Relaxed structures: amorphous Al0.7B0.3O0.6N0.6 on GaN

The learned potential PET-MAD made the insulator by melting and quenching. DFT then relaxed each cell, the stacks only partly.

A periodic stack with two interfaces, and hydrogen caps where the channel is cut (Al45B19Ga120H18N162O42), relaxed in r2SCAN:
406
Lattice="9.5674 5.5237 0 -9.5674 5.5237 0 0 0 45.4521" pbc="T T T"
Ga 1.517 2.831 0.002
Ga -6.356 5.593 0.002
Ga 1.616 8.364 0.027
Ga -1.657 2.783 0.09
Ga 6.252 5.539 0.061
Ga -0.102 5.592 0.06
N 3.153 1.916 0.563
N -7.991 4.707 0.625
N -4.779 4.654 0.641
N 1.503 4.664 0.633
N -3.159 7.427 0.6
N -0.002 7.439 0.601
N -0.04 1.898 0.666
N -1.634 4.628 0.682
N 4.67 4.632 0.707
N 7.92 4.676 0.664
N 3.172 7.421 0.651
N 6.315 7.397 0.657
Ga -0.002 1.843 2.603
Ga 3.189 1.855 2.562
Ga -7.975 4.623 2.58
Ga -4.779 4.604 2.586
Ga -1.602 4.607 2.62
Ga 1.59 4.614 2.587
Ga 4.766 4.603 2.608
Ga 7.967 4.611 2.591
Ga -3.181 7.377 2.56
Ga -0.001 7.381 2.584
Ga 3.193 7.369 2.584
Ga 6.364 7.366 2.599
N 0 0 3.237
N -4.784 2.762 3.237
N -1.595 2.762 3.237
N 1.595 2.762 3.237
N 4.784 2.762 3.237
N -6.378 5.524 3.237
N -3.189 5.524 3.237
N 0 5.524 3.237
N 3.189 5.524 3.237
N 6.378 5.524 3.237
N -1.595 8.286 3.237
N 1.595 8.286 3.237
Ga 0 0 5.194
Ga -4.784 2.762 5.194
Ga -1.595 2.762 5.194
Ga 1.595 2.762 5.194
Ga 4.784 2.762 5.194
Ga -6.378 5.524 5.194
Ga -3.189 5.524 5.194
Ga 0 5.524 5.194
Ga 3.189 5.524 5.194
Ga 6.378 5.524 5.194
Ga -1.595 8.286 5.194
Ga 1.595 8.286 5.194
N -3.189 1.841 5.835
N 0 1.841 5.835
N 3.189 1.841 5.835
N -7.973 4.603 5.835
N -4.784 4.603 5.835
N -1.595 4.603 5.835
N 1.595 4.603 5.835
N 4.784 4.603 5.835
N 7.973 4.603 5.835
N -3.189 7.365 5.835
N 0 7.365 5.835
N 3.189 7.365 5.835
Ga -3.189 1.841 7.791
Ga 0 1.841 7.791
Ga 3.189 1.841 7.791
Ga -7.973 4.603 7.791
Ga -4.784 4.603 7.791
Ga -1.595 4.603 7.791
Ga 1.595 4.603 7.791
Ga 4.784 4.603 7.791
Ga 7.973 4.603 7.791
Ga -3.189 7.365 7.791
Ga 0 7.365 7.791
Ga 3.189 7.365 7.791
N 0 0 8.432
N -4.784 2.762 8.432
N -1.595 2.762 8.432
N 1.595 2.762 8.432
N 4.784 2.762 8.432
N -6.378 5.524 8.432
N -3.189 5.524 8.432
N 0 5.524 8.432
N 3.189 5.524 8.432
N 6.378 5.524 8.432
N -1.595 8.286 8.432
N 1.595 8.286 8.432
Ga 0 0 10.389
Ga -4.784 2.762 10.389
Ga -1.595 2.762 10.389
Ga 1.595 2.762 10.389
Ga 4.784 2.762 10.389
Ga -6.378 5.524 10.389
Ga -3.189 5.524 10.389
Ga 0 5.524 10.389
Ga 3.189 5.524 10.389
Ga 6.378 5.524 10.389
Ga -1.595 8.286 10.389
Ga 1.595 8.286 10.389
N -3.189 1.841 11.029
N 0 1.841 11.029
N 3.189 1.841 11.029
N -7.973 4.603 11.029
N -4.784 4.603 11.029
N -1.595 4.603 11.029
N 1.595 4.603 11.029
N 4.784 4.603 11.029
N 7.973 4.603 11.029
N -3.189 7.365 11.029
N 0 7.365 11.029
N 3.189 7.365 11.029
H -3.189 1.841 12.049
H 0 1.841 12.049
H 3.189 1.841 12.049
H -7.973 4.603 12.049
H -1.595 4.603 12.049
H 4.784 4.603 12.049
H -3.189 7.365 12.049
H 0 7.365 12.049
H 3.189 7.365 12.049
H -3.189 1.841 16.009
H 0 1.841 16.009
H 3.189 1.841 16.009
H -7.973 4.603 16.009
H -1.595 4.603 16.009
H 4.784 4.603 16.009
H -3.189 7.365 16.009
H 0 7.365 16.009
H 3.189 7.365 16.009
N -3.189 1.841 17.029
N 0 1.841 17.029
N 3.189 1.841 17.029
N -7.973 4.603 17.029
N -4.784 4.603 17.029
N -1.595 4.603 17.029
N 1.595 4.603 17.029
N 4.784 4.603 17.029
N 7.973 4.603 17.029
N -3.189 7.365 17.029
N 0 7.365 17.029
N 3.189 7.365 17.029
Ga 0 0 17.669
Ga -4.784 2.762 17.669
Ga -1.595 2.762 17.669
Ga 1.595 2.762 17.669
Ga 4.784 2.762 17.669
Ga -6.378 5.524 17.669
Ga -3.189 5.524 17.669
Ga 0 5.524 17.669
Ga 3.189 5.524 17.669
Ga 6.378 5.524 17.669
Ga -1.595 8.286 17.669
Ga 1.595 8.286 17.669
N 0 0 19.626
N -4.784 2.762 19.626
N -1.595 2.762 19.626
N 1.595 2.762 19.626
N 4.784 2.762 19.626
N -6.378 5.524 19.626
N -3.189 5.524 19.626
N 0 5.524 19.626
N 3.189 5.524 19.626
N 6.378 5.524 19.626
N -1.595 8.286 19.626
N 1.595 8.286 19.626
Ga -3.189 1.841 20.266
Ga 0 1.841 20.266
Ga 3.189 1.841 20.266
Ga -7.973 4.603 20.266
Ga -4.784 4.603 20.266
Ga -1.595 4.603 20.266
Ga 1.595 4.603 20.266
Ga 4.784 4.603 20.266
Ga 7.973 4.603 20.266
Ga -3.189 7.365 20.266
Ga 0 7.365 20.266
Ga 3.189 7.365 20.266
N -3.189 1.841 22.223
N 0 1.841 22.223
N 3.189 1.841 22.223
N -7.973 4.603 22.223
N -4.784 4.603 22.223
N -1.595 4.603 22.223
N 1.595 4.603 22.223
N 4.784 4.603 22.223
N 7.973 4.603 22.223
N -3.189 7.365 22.223
N 0 7.365 22.223
N 3.189 7.365 22.223
Ga 0 0 22.863
Ga -4.784 2.762 22.863
Ga -1.595 2.762 22.863
Ga 1.595 2.762 22.863
Ga 4.784 2.762 22.863
Ga -6.378 5.524 22.863
Ga -3.189 5.524 22.863
Ga 0 5.524 22.863
Ga 3.189 5.524 22.863
Ga 6.378 5.524 22.863
Ga -1.595 8.286 22.863
Ga 1.595 8.286 22.863
N 0 0 24.82
N -4.784 2.762 24.82
N -1.595 2.762 24.82
N 1.595 2.762 24.82
N 4.784 2.762 24.82
N -6.378 5.524 24.82
N -3.189 5.524 24.82
N 0 5.524 24.82
N 3.189 5.524 24.82
N 6.378 5.524 24.82
N -1.595 8.286 24.82
N 1.595 8.286 24.82
Ga -3.186 1.843 25.428
Ga 0.004 1.853 25.425
Ga 3.187 7.355 25.448
Ga -1.58 10.12 25.438
Ga -7.951 4.609 25.477
Ga -4.781 4.594 25.464
Ga -1.58 4.585 25.455
Ga 1.593 4.594 25.47
Ga 4.772 4.597 25.476
Ga -0.002 7.345 25.497
Ga -6.373 7.36 25.503
Ga -3.184 7.356 25.498
N 0.041 1.835 27.317
N 6.379 7.297 27.346
N -4.727 4.524 27.394
N -1.535 4.485 27.363
N 1.614 4.536 27.387
N 3.162 7.312 27.373
N -1.523 10.078 27.381
N -7.878 4.608 27.452
N 4.788 4.555 27.465
N -6.31 7.326 27.502
N -3.139 7.301 27.54
N 0.009 7.279 27.512
Ga 6.43 5.483 27.919
Ga 0.06 0.043 27.954
Ga -3.095 5.376 28.043
Ga 4.783 8.175 28.014
Ga 1.613 8.272 27.998
Ga -1.577 2.619 28.052
Ga 1.59 2.728 28.104
Ga 0.019 5.358 28.126
Ga 3.13 5.485 28.108
Ga -4.729 8.251 28.116
Ga -1.535 8.268 28.12
Ga -6.214 5.486 28.154
O -2.87 4.701 29.745
N 0.211 0.258 29.84
O 6.535 5.232 29.803
N -1.679 2.1 29.905
O -0.074 4.768 29.89
N 4.665 7.964 29.892
O 1.606 8.426 29.903
N 1.603 2.537 29.979
O -5.468 5.505 29.97
N 2.844 5.531 29.99
N -1.564 8.738 30.132
B 6.661 3.897 30.186
B 1.321 1.217 30.367
N 5.4 3.201 30.521
Al 2.988 7.352 30.502
B -0.806 1.152 30.574
Al -4.342 4.096 30.577
Al 0.266 9.524 30.629
Al -1.5 3.834 30.751
Al 6.128 7.093 30.865
Al 1.398 4.198 30.968
Al 4.18 4.613 30.976
B -1.568 7.606 31.144
O -7.677 6.123 31.45
B -3.996 7.571 31.534
N -2.759 6.904 31.551
Al -6.001 5.89 31.675
N -3.058 3.245 31.779
O -0.763 1.073 31.921
O 5.117 5.884 31.859
N -0.49 7.292 32.016
O -5.634 4.2 32.072
O -0.21 3.947 32.153
N 2.934 4.282 32.317
O 3.155 7.492 32.365
N 0.451 9.619 32.407
N -5.005 7.182 32.577
B 0.302 8.278 32.758
B 3.978 8.536 32.811
Al 0.614 0.365 32.948
Al -1.752 6.224 33.013
B -3.325 3.58 33.127
Al 3.665 5.847 33.155
Al 3.133 2.788 33.416
N -4.526 2.88 33.746
N 1.77 1.666 33.776
Al -0.717 3.809 33.861
N -2.507 4.513 33.865
O 0.94 7.74 33.895
B 0.958 6.427 34.165
O -0.24 5.694 34.259
O 2.11 5.758 34.417
N -2.34 7.362 34.445
Al -4.277 7.119 34.456
O -0.204 0.291 34.609
B -2.057 8.674 34.613
N 7.337 4.437 34.819
N 4.647 6.073 34.762
B 5.286 7.415 34.827
N 4.356 3.1 35.01
Al 0.966 1.537 35.382
Al 5.526 4.572 35.381
B 8.328 5.396 35.382
N -0.438 2.914 35.513
Al -3.323 4.364 35.741
Al -1.127 6.565 35.747
O -4.274 5.961 35.76
N -3.485 2.366 35.927
Al 3.041 6.088 35.903
B -0.417 4.099 36.35
O -7.998 4.827 36.499
N -1.628 4.966 36.486
N 3.016 7.729 36.523
O 8.16 5.946 36.591
N -0.172 7.765 36.565
O 2.093 1.846 36.783
Al -1.841 2.086 36.83
Al 3.596 2.859 36.768
Al 1.466 8.639 36.809
O 0.719 4.582 36.931
O 5.748 4.606 37.133
O -4.378 4.191 37.309
N 3.076 4.71 37.25
Al 4.59 8.135 37.258
Al -4.565 5.866 37.715
B 1.756 4.317 37.79
Al -7.73 5.848 37.847
N -4.838 7.727 38.136
Al -1.655 4.792 38.344
Al 4.528 5.312 38.255
N -1.661 2.96 38.428
Al -0.417 7.705 38.377
Al -3.388 8.878 38.449
O -6.153 5.659 38.689
O 1.208 8.494 38.672
O 4.662 7.029 38.754
O 1.638 3.664 38.948
O -3.102 5.688 38.88
O -8.978 5.836 39.02
O -0.402 5.957 39.077
N -1.831 8.466 39.175
O 5.3 4.477 39.567
Al -5.644 7.041 39.751
Al -2.065 2.464 40.151
Al 8.937 5.811 40.196
O 7.153 6.089 40.158
B 4.382 7.193 40.211
Al 1.886 8.684 40.262
Al 1.058 2.981 40.438
O 3.541 8.209 40.546
Al -3.064 5.506 40.634
B 5.929 5.25 40.67
Al 0.03 6.146 40.789
N 2.445 1.748 40.866
Al -1.85 8.437 40.976
N -0.41 2.015 41.054
N -2.945 3.759 41.082
N 4.916 6.276 41.126
O -4.519 6.464 41.08
B -7.381 5.993 41.167
O 0.808 7.658 41.197
O 0.899 4.652 41.309
O -0.679 9.911 41.344
N -7.506 4.672 41.488
N -1.669 6.511 41.564
N 6.384 4.08 41.679
Al 0.489 9.6 42.717
Al -3.172 3.585 42.85
Al -6.273 3.923 42.843
Al -0.295 2.025 42.9
Al 7.698 4.908 42.895
B -1.656 5.941 42.912
Al 4.483 6.426 42.9
Al -4.535 6.62 42.874
B 5.648 3.971 42.955
Al 1.373 4.81 43.007
N -4.835 2.811 43.436
N -0.244 0.255 43.508
N -2.979 5.53 43.485
N 2.895 5.646 43.529
N -4.499 8.333 43.522
O 1.027 3.117 43.611
N 5.976 5.331 43.647
O -5.848 5.561 43.571
O -0.385 5.637 43.56
O -1.129 8.846 43.579
O -1.777 2.762 43.654
O 1.81 8.858 43.678
Ga -0.066 0.081 45.409
Ga -4.822 2.809 45.4
Ga 4.78 2.86 45.389
Ga -3.177 5.572 45.438
Ga 3.108 5.57 45.392
Ga -1.568 8.404 45.384

A periodic stack with two interfaces, and hydrogen caps where the channel is cut (Al45B19Ga120H18N162O42), relaxed in r2SCAN:
406
Lattice="9.5674 5.5237 0 -9.5674 5.5237 0 0 0 46.9885" pbc="T T T"
Ga -1.591 2.775 0
Ga -6.371 5.512 0.247
Ga 1.596 2.79 0.274
N 4.807 4.642 0.537
N 3.262 7.349 0.477
N -4.71 4.638 0.621
N -1.54 4.619 0.642
N 1.647 4.662 0.621
N 8.005 4.658 0.61
N -3.166 7.402 0.632
N -0.016 7.378 0.64
N 0 1.846 0.682
N -3.139 1.872 0.725
N 3.242 1.887 0.691
N 1.584 10.13 0.724
Ga 4.781 4.617 2.529
Ga 3.203 7.354 2.511
Ga -3.18 1.839 2.619
Ga -0.018 1.829 2.62
Ga 3.208 1.852 2.638
Ga -4.76 4.597 2.599
Ga -1.584 4.602 2.586
Ga 1.606 4.635 2.591
Ga 7.975 4.615 2.564
Ga -3.187 7.372 2.585
Ga -0.007 7.369 2.581
Ga 1.574 10.12 2.63
N 0 0 3.237
N -4.784 2.762 3.237
N -1.595 2.762 3.237
N 1.595 2.762 3.237
N 4.784 2.762 3.237
N -6.378 5.524 3.237
N -3.189 5.524 3.237
N 0 5.524 3.237
N 3.189 5.524 3.237
N 6.378 5.524 3.237
N -1.595 8.286 3.237
N 1.595 8.286 3.237
Ga 0 0 5.194
Ga -4.784 2.762 5.194
Ga -1.595 2.762 5.194
Ga 1.595 2.762 5.194
Ga 4.784 2.762 5.194
Ga -6.378 5.524 5.194
Ga -3.189 5.524 5.194
Ga 0 5.524 5.194
Ga 3.189 5.524 5.194
Ga 6.378 5.524 5.194
Ga -1.595 8.286 5.194
Ga 1.595 8.286 5.194
N -3.189 1.841 5.835
N 0 1.841 5.835
N 3.189 1.841 5.835
N -7.973 4.603 5.835
N -4.784 4.603 5.835
N -1.595 4.603 5.835
N 1.595 4.603 5.835
N 4.784 4.603 5.835
N 7.973 4.603 5.835
N -3.189 7.365 5.835
N 0 7.365 5.835
N 3.189 7.365 5.835
Ga -3.189 1.841 7.791
Ga 0 1.841 7.791
Ga 3.189 1.841 7.791
Ga -7.973 4.603 7.791
Ga -4.784 4.603 7.791
Ga -1.595 4.603 7.791
Ga 1.595 4.603 7.791
Ga 4.784 4.603 7.791
Ga 7.973 4.603 7.791
Ga -3.189 7.365 7.791
Ga 0 7.365 7.791
Ga 3.189 7.365 7.791
N 0 0 8.432
N -4.784 2.762 8.432
N -1.595 2.762 8.432
N 1.595 2.762 8.432
N 4.784 2.762 8.432
N -6.378 5.524 8.432
N -3.189 5.524 8.432
N 0 5.524 8.432
N 3.189 5.524 8.432
N 6.378 5.524 8.432
N -1.595 8.286 8.432
N 1.595 8.286 8.432
Ga 0 0 10.389
Ga -4.784 2.762 10.389
Ga -1.595 2.762 10.389
Ga 1.595 2.762 10.389
Ga 4.784 2.762 10.389
Ga -6.378 5.524 10.389
Ga -3.189 5.524 10.389
Ga 0 5.524 10.389
Ga 3.189 5.524 10.389
Ga 6.378 5.524 10.389
Ga -1.595 8.286 10.389
Ga 1.595 8.286 10.389
N -3.189 1.841 11.029
N 0 1.841 11.029
N 3.189 1.841 11.029
N -7.973 4.603 11.029
N -4.784 4.603 11.029
N -1.595 4.603 11.029
N 1.595 4.603 11.029
N 4.784 4.603 11.029
N 7.973 4.603 11.029
N -3.189 7.365 11.029
N 0 7.365 11.029
N 3.189 7.365 11.029
H -3.189 1.841 12.049
H 0 1.841 12.049
H 3.189 1.841 12.049
H -7.973 4.603 12.049
H -1.595 4.603 12.049
H 4.784 4.603 12.049
H -3.189 7.365 12.049
H 0 7.365 12.049
H 3.189 7.365 12.049
H -3.189 1.841 16.009
H 0 1.841 16.009
H 3.189 1.841 16.009
H -7.973 4.603 16.009
H -1.595 4.603 16.009
H 4.784 4.603 16.009
H -3.189 7.365 16.009
H 0 7.365 16.009
H 3.189 7.365 16.009
N -3.189 1.841 17.029
N 0 1.841 17.029
N 3.189 1.841 17.029
N -7.973 4.603 17.029
N -4.784 4.603 17.029
N -1.595 4.603 17.029
N 1.595 4.603 17.029
N 4.784 4.603 17.029
N 7.973 4.603 17.029
N -3.189 7.365 17.029
N 0 7.365 17.029
N 3.189 7.365 17.029
Ga 0 0 17.669
Ga -4.784 2.762 17.669
Ga -1.595 2.762 17.669
Ga 1.595 2.762 17.669
Ga 4.784 2.762 17.669
Ga -6.378 5.524 17.669
Ga -3.189 5.524 17.669
Ga 0 5.524 17.669
Ga 3.189 5.524 17.669
Ga 6.378 5.524 17.669
Ga -1.595 8.286 17.669
Ga 1.595 8.286 17.669
N 0 0 19.626
N -4.784 2.762 19.626
N -1.595 2.762 19.626
N 1.595 2.762 19.626
N 4.784 2.762 19.626
N -6.378 5.524 19.626
N -3.189 5.524 19.626
N 0 5.524 19.626
N 3.189 5.524 19.626
N 6.378 5.524 19.626
N -1.595 8.286 19.626
N 1.595 8.286 19.626
Ga -3.189 1.841 20.266
Ga 0 1.841 20.266
Ga 3.189 1.841 20.266
Ga -7.973 4.603 20.266
Ga -4.784 4.603 20.266
Ga -1.595 4.603 20.266
Ga 1.595 4.603 20.266
Ga 4.784 4.603 20.266
Ga 7.973 4.603 20.266
Ga -3.189 7.365 20.266
Ga 0 7.365 20.266
Ga 3.189 7.365 20.266
N -3.189 1.841 22.223
N 0 1.841 22.223
N 3.189 1.841 22.223
N -7.973 4.603 22.223
N -4.784 4.603 22.223
N -1.595 4.603 22.223
N 1.595 4.603 22.223
N 4.784 4.603 22.223
N 7.973 4.603 22.223
N -3.189 7.365 22.223
N 0 7.365 22.223
N 3.189 7.365 22.223
Ga 0 0 22.863
Ga -4.784 2.762 22.863
Ga -1.595 2.762 22.863
Ga 1.595 2.762 22.863
Ga 4.784 2.762 22.863
Ga -6.378 5.524 22.863
Ga -3.189 5.524 22.863
Ga 0 5.524 22.863
Ga 3.189 5.524 22.863
Ga 6.378 5.524 22.863
Ga -1.595 8.286 22.863
Ga 1.595 8.286 22.863
N 0 0 24.82
N -4.784 2.762 24.82
N -1.595 2.762 24.82
N 1.595 2.762 24.82
N 4.784 2.762 24.82
N -6.378 5.524 24.82
N -3.189 5.524 24.82
N 0 5.524 24.82
N 3.189 5.524 24.82
N 6.378 5.524 24.82
N -1.595 8.286 24.82
N 1.595 8.286 24.82
Ga -0.009 1.834 25.431
Ga -6.368 7.359 25.384
Ga -4.769 4.598 25.493
Ga -1.599 4.631 25.497
Ga 1.584 4.61 25.463
Ga 4.771 4.596 25.468
Ga 7.963 4.6 25.471
Ga 6.368 7.348 25.497
Ga -3.199 7.369 25.481
Ga 0.012 7.361 25.5
Ga 3.183 7.367 25.489
Ga 1.582 10.115 25.461
N -6.386 7.301 27.255
N -0.08 1.835 27.389
N 1.512 4.57 27.403
N 4.704 4.566 27.397
N 3.166 7.349 27.438
N -3.23 7.384 27.428
N -1.629 10.099 27.412
N 1.513 10.088 27.403
N -4.763 4.553 27.455
N -1.639 4.663 27.516
N 0.014 7.332 27.474
N 6.37 7.297 27.519
Ga 1.589 2.695 27.893
Ga -1.638 2.808 27.946
Ga 4.679 2.728 28.027
Ga -6.426 5.469 27.952
Ga 9.513 5.529 28.035
Ga -1.612 8.253 28.026
Ga 3.107 5.476 28.076
Ga 4.752 8.235 28.13
Ga 6.323 5.372 28.158
Ga -0.006 5.516 28.176
Ga 1.605 8.277 28.177
Ga -3.276 5.569 28.253
N 1.962 2.313 29.662
N -6.438 5.535 29.825
O -1.198 8.378 29.846
O 9.305 5.477 29.927
B -6.427 6.941 29.905
N 5.941 5.117 29.977
N 2.958 5.464 29.96
O -3.277 6.348 29.955
N -5.262 7.869 30.008
O -2.619 3.872 30.072
N 4.745 8.111 30.117
O 0.039 5.537 30.158
N 1.714 8.359 30.17
O -0.345 2.703 30.399
B -3.909 7.441 30.43
B -3.396 2.799 30.498
Al 4.582 6.2 30.61
Al 0.188 9.358 30.612
B 1.067 2.638 30.704
Al -6.212 3.911 30.682
Al 1.609 6.464 30.814
Al 3.099 3.742 30.926
Al -1.143 1.151 30.996
Al -1.162 4.459 31.046
B 5.676 4.249 31.059
B -1.823 8.599 31.122
O -2.794 1.772 31.152
N -3.252 8.431 31.271
N 1.656 2.986 31.944
N 4.534 4.626 31.991
N -0.927 9.156 32.038
O -5.809 4.399 32.261
O 2.172 6.301 32.457
O -0.551 0.855 32.609
O -1.786 5.715 32.57
O -0.933 3.644 32.658
Al 0.369 2.401 33.162
Al 3.479 5.708 33.422
Al -1.223 10.321 33.447
B -1.46 4.649 33.486
Al -5.6 5.552 33.493
Al 5.229 3.585 33.611
Al -2.429 6.871 33.803
N -4.286 7.16 33.942
N 6.623 4.726 34.054
N -7.25 5.917 34.327
B -8.254 5.049 34.413
O 4.388 6.917 34.359
O 3.717 4.261 34.485
N 0.212 9.847 34.596
N -1.699 4.604 34.837
O -4.761 4.712 34.791
N 0.285 2.358 34.929
Al -4.625 2.964 35.19
Al 5.859 5.941 35.183
N -1.444 7.335 35.243
O -3.019 2.101 35.3
Al -1.363 2.881 35.492
Al 0.059 8.252 35.455
Al 1.729 1.65 35.66
Al -4.597 6.414 35.726
Al 3.585 4.072 36.308
Al -1.739 5.805 36.267
N 3.521 2.034 36.412
N 1.535 7.706 36.398
B 2.736 8.285 36.625
N 5.122 5.128 36.707
N 3.979 8.726 36.802
O -3.485 5.625 36.909
O 2.291 4.864 37.144
O -1.314 2.933 37.169
O 1.593 1.03 37.421
B -6.545 6.66 37.501
Al 1.345 6.245 37.593
N -0.474 5.784 37.679
Al -4.704 4.427 38.018
B 4.977 5.448 38.001
B -1.17 2.591 38.439
N -5.854 5.852 38.418
B -0.84 4.881 38.57
O 0.894 9.619 38.772
Al -8.908 5.891 38.894
N -0.862 1.34 38.987
O 1.568 7.23 39.206
N -3.804 3.345 39.257
N -1.317 3.866 39.325
N 4.694 5.689 39.282
B 1.066 8.526 39.549
N -4.397 8.319 39.62
B -2.724 4.172 39.736
Al -5.577 6.951 39.862
B -3.139 8.49 39.974
Al 5.3 7.268 40.091
O 2.79 2.748 40.405
Al 3.989 4.214 40.434
O -2.878 5.354 40.391
N -2.051 8.972 40.567
Al -1.083 1.258 40.779
N 0.871 0.652 40.927
O 6.7 6.351 40.998
N 1.012 8.599 41.034
Al 2.218 6.993 41.098
O 2.82 5.329 41.206
N -5.674 5.657 41.219
O 3.865 7.848 41.17
Al -7.604 4.696 41.281
Al 1.758 2.18 41.721
Al 6.584 4.728 41.692
Al -3.802 5.565 41.832
Al -0.751 8.644 41.799
O -1.269 2.54 41.931
N 4.881 4.294 42.299
B -6.216 5.839 42.534
B -0.655 3.56 42.567
Al -5.391 3.12 42.789
N -3.452 7.045 42.811
O -1.505 10.075 42.756
O -3.929 4.135 42.932
O 2.011 6.637 42.947
N 0.731 3.225 43.012
N -6.835 4.557 43.008
Al 3.671 5.65 42.996
N -6.473 7.19 43.048
O -1.347 4.601 43.08
O -0.635 7.462 43.151
Al -4.751 8.194 43.158
N 4.645 7.073 43.65
Al -2.179 7.079 44.04
Al 0.842 7.17 44.106
Al -2.632 4.053 44.235
Al 0.053 1.995 44.447
Al 1.413 4.371 44.36
Al -7.894 4.631 44.538
Al 7.907 4.822 44.488
B 5.667 7.022 44.588
Al 3.034 1.754 44.845
O 3.031 4.955 44.785
N 0.046 0.167 44.917
N 6.531 5.926 45.048
O -1.236 2.973 45.146
O 0.447 5.668 45.117
O -5.017 8.094 45.102
O -1.946 8.6 45.146
O -2.615 5.651 45.166
N 1.338 8.52 45.152
O 1.562 2.709 45.344
O -3.763 2.879 45.279
O -6.705 5.662 45.437
Ga 3.23 5.486 46.705
Ga 0.05 0.031 46.928
Ga 4.849 2.805 46.942
Ga 6.417 5.619 46.908
Ga 1.596 8.304 46.941
Ga -4.66 2.802 46.959
Ga -3.101 5.581 46.975
Ga 0.031 5.564 46.976
Ga -1.581 8.349 46.981
